Relaxed structures from a DFT study of the aqueous cleavage of the Ge-Si bond of Ge(SiH3)(OH)2-SiH3 (a cluster model of SiGe) by F⁻; 4 further explicit waters

They can include metastable forms and fragments. Learned potentials proposed many of the starting structures.

The reactants' complex (1 F, 1 Ge, 16 H, 6 O and 2 Si atoms, charge -1, singlet), relaxed in B3LYP-D4 in a continuum of water:
26
pbc="F F F"
O -0.838 -1.342 -0.644
Ge 0.923 -0.865 -0.785
O 1.096 0.733 0.071
Si 1.262 -0.377 -3.109
Si 2.243 -2.503 0.386
F 0.181 0.608 2.487
O -1.522 2.537 2.183
O -2.443 0.704 -1.639
O -0.779 2.675 -0.513
O -1.307 -1.454 2.051
H -1.113 2.755 0.41
H 0.808 0.671 1.03
H 0.495 0.842 -3.466
H 0.795 -1.525 -3.925
H 2.707 -0.149 -3.355
H 2.02 -3.843 -0.213
H 1.844 -2.522 1.815
H 3.681 -2.147 0.276
H -1.237 3.282 2.732
H -0.856 1.812 2.357
H -1.931 -0.071 -1.312
H -1.933 1.467 -1.285
H -0.046 2.019 -0.415
H -2.215 -1.208 2.283
H -0.752 -0.65 2.272
H -1.085 -1.45 0.311

The products' complex (1 F, 1 Ge, 16 H, 6 O and 2 Si atoms, charge -1, singlet), relaxed in B3LYP-D4 in a continuum of water:
26
pbc="F F F"
O 0.624 0.697 1.83
Ge 1.045 -0.386 0.349
O -0.619 -0.179 -0.392
Si 1.657 -2.369 1.525
Si -0.999 2.939 -1.438
F 1.458 -1.494 -1.329
O -2.699 -1.269 0.993
O -1.315 -0.535 3.35
O 1.004 -0.371 -3.694
O 2.246 0.81 -0.312
H 0.303 1.572 1.56
H -0.624 -0.579 -1.275
H 1.673 -2.155 2.994
H 3.007 -2.794 1.081
H 0.674 -3.43 1.194
H -0.503 2.972 -0.042
H -1.218 4.335 -1.898
H -2.286 2.208 -1.51
H -3.475 -0.716 0.822
H -1.971 -0.861 0.457
H -0.598 -0.056 2.867
H -1.899 -0.838 2.621
H 1.18 -0.789 -2.816
H 0.715 0.528 -3.477
H 2.616 0.458 -1.136
H 0.004 2.302 -2.324

An intermediate (1 F, 1 Ge, 16 H, 6 O and 2 Si atoms, charge -1, singlet), relaxed in B3LYP-D4 in a continuum of water:
26
pbc="F F F"
O -0.327 -1.365 0.784
Ge -0.789 0.417 0.973
O -2.398 0.183 -0.038
Si -1.609 0.928 3.162
Si 0.263 1.976 -0.502
F 1.124 0.526 1.967
O 0.146 -1.907 -1.849
O 3.271 -0.554 0.832
O -2.022 -0.346 -2.645
O 2.74 -1.106 -1.902
H 0.502 -1.502 1.27
H -3.009 -0.444 0.377
H -1.131 -0.1 4.123
H -1.099 2.257 3.589
H -3.096 0.963 3.21
H 1.484 1.377 -1.093
H 0.65 3.183 0.273
H -0.636 2.406 -1.607
H -0.021 -1.774 -0.883
H -0.545 -1.349 -2.274
H 3.05 -0.729 -0.108
H 2.463 -0.141 1.224
H -2.209 -0.125 -1.69
H -1.839 0.506 -3.068
H 3.248 -1.885 -2.173
H 1.79 -1.392 -1.949

An intermediate (1 F, 1 Ge, 16 H, 6 O and 2 Si atoms, charge -1, singlet), relaxed in B3LYP-D4 in a continuum of water:
26
pbc="F F F"
O -0.462 0.397 1.703
Ge 1.281 0.08 1.423
O 1.8 0.805 -0.128
Si 2.042 -2.171 1.679
Si -1.573 -2.371 0.284
F 1.986 1.188 2.642
O 0.987 3.372 -0.299
O -1.523 2.482 0.202
O -1.902 1.204 -2.225
O 0.336 -0.395 -2.18
H -0.947 -0.427 1.361
H 1.541 1.766 -0.216
H 1.777 -2.869 0.403
H 1.286 -2.763 2.803
H 3.495 -2.132 1.973
H -3.008 -2.452 -0.228
H -0.895 -2.627 -1.067
H -1.464 -3.801 0.799
H 0.026 3.159 -0.152
H 1.034 3.733 -1.197
H -1.197 1.752 0.779
H -1.109 0.611 -2.241
H -1.732 2.036 -0.654
H -2.663 0.604 -2.221
H -0.014 -1.202 -1.758
H 0.897 0.02 -1.484
